Relaxed crystal structures

YSc3O (P21/c), relaxed in r2SCAN:
{"group": "P2_1/c", "cell": {"a": 8.691, "b": 5.747, "c": 8.462, "beta": 101.63}, "sites": [["Y", "4e", 0.0639, 0.1052, 0.1906], ["Sc", "4e", 0.2096, 0.5913, 0.0672], ["Sc", "4e", 0.3348, 0.0726, 0.9446], ["Sc", "4e", 0.4458, 0.5846, 0.8158], ["O", "4e", 0.4395, 0.7435, 0.0596]]}

Y2B2O (R-3m), relaxed in r2SCAN:
{"group": "R-3m", "cell": {"a": 3.329, "c": 20.079}, "sites": [["Y", "6c", 0, 0, 0.4072], ["B", "6c", 0, 0, 0.1694], ["O", "3a", 0, 0, 0]]}

Sc2AlO (P63/mmc), relaxed in r2SCAN:
{"group": "P6_3/mmc", "cell": {"a": 3.191, "c": 14.175}, "sites": [["Sc", "4f", "1/3", "2/3", 0.0875], ["Al", "2d", "1/3", "2/3", 0.75], ["O", "2a", 0, 0, 0]]}

Sc2BO (P-3m1), relaxed in r2SCAN:
{"group": "P-3m1", "cell": {"a": 3.147, "c": 11.454}, "sites": [["Sc", "2c", 0, 0, 0.1493], ["Sc", "2d", "1/3", "2/3", 0.6205], ["B", "2d", "1/3", "2/3", 0.9946], ["O", "2d", "1/3", "2/3", 0.2705]]}

Sc2B2O (P63/mmc), relaxed in r2SCAN:
{"group": "P6_3/mmc", "cell": {"a": 3.117, "c": 12.358}, "sites": [["Sc", "4f", "1/3", "2/3", 0.1099], ["B", "2b", 0, 0, 0.25], ["B", "2d", "1/3", "2/3", 0.75], ["O", "2a", 0, 0, 0]]}

Sc2B2O (Amm2), relaxed in r2SCAN:
{"group": "Amm2", "cell": {"a": 3.113, "b": 3.344, "c": 11.825}, "sites": [["Sc", "2a", 0, 0, 0.13], ["Sc", "2b", 0.5, 0, 0.8681], ["B", "2a", 0, 0, 0.4769], ["B", "2b", 0.5, 0, 0.5174], ["O", "2a", 0, 0, 0.751]]}
